Relaxed crystal structures

Cs2BaP2O7 (C2), relaxed in r2SCAN:
{"group": "C2", "cell": {"a": 10.736, "b": 6.276, "c": 7.405, "beta": 115.52}, "sites": [["Ba", "2a", 0, 0, 0], ["Cs", "4c", 0.7582, -0.0052, 0.3199], ["P", "4c", 0.4071, -0.0021, 0.277], ["O", "2b", 0.5, 0.0953, 0.5], ["O", "4c", 0.2629, -0.0268, 0.2672], ["O", "4c", 0.4149, 0.1738, 0.1416], ["O", "4c", 0.4712, -0.2115, 0.2558]]}

BaSr3(O2)4 (Cmmm), relaxed in r2SCAN:
{"group": "Cmmm", "cell": {"a": 5.121, "b": 6.728, "c": 10.211}, "sites": [["Ba", "2a", 0, 0, 0], ["Sr", "4l", 0, 0.5, 0.2558], ["Sr", "2d", 0, 0, 0.5], ["O", "4i", 0, 0.3902, 0], ["O", "8n", 0, 0.1108, 0.2597], ["O", "4j", 0, 0.3892, 0.5]]}

BaSr5O6 (Cmmm), relaxed in r2SCAN:
{"group": "Cmmm", "cell": {"a": 5.236, "b": 15.682, "c": 5.235}, "sites": [["Ba", "2a", 0, 0, 0], ["Sr", "2c", 0.5, 0, 0.5], ["Sr", "4i", 0, 0.3325, 0], ["Sr", "4j", 0, 0.1687, 0.5], ["O", "2b", 0.5, 0, 0], ["O", "2d", 0, 0, 0.5], ["O", "4i", 0, 0.1738, 0], ["O", "4j", 0, 0.3342, 0.5]]}

BaLa2ZrO6 (R-3), relaxed in r2SCAN:
{"group": "R-3", "cell": {"a": 6.301, "c": 15.041}, "sites": [["Ba", "3a", 0, 0, 0], ["Zr", "3b", 0, 0, 0.5], ["La", "6c", 0, 0, 0.281], ["O", "18f", 0.3385, 0.4048, 0.0795]]}

BaSr5O6 (P4/mmm), relaxed in r2SCAN:
{"group": "P4/mmm", "cell": {"a": 3.703, "c": 15.695}, "sites": [["Ba", "1a", 0, 0, 0], ["Sr", "2h", 0.5, 0.5, 0.1737], ["Sr", "2g", 0, 0, 0.3369], ["Sr", "1d", 0.5, 0.5, 0.5], ["O", "1c", 0.5, 0.5, 0], ["O", "2g", 0, 0, 0.176], ["O", "2h", 0.5, 0.5, 0.3361], ["O", "1b", 0, 0, 0.5]]}
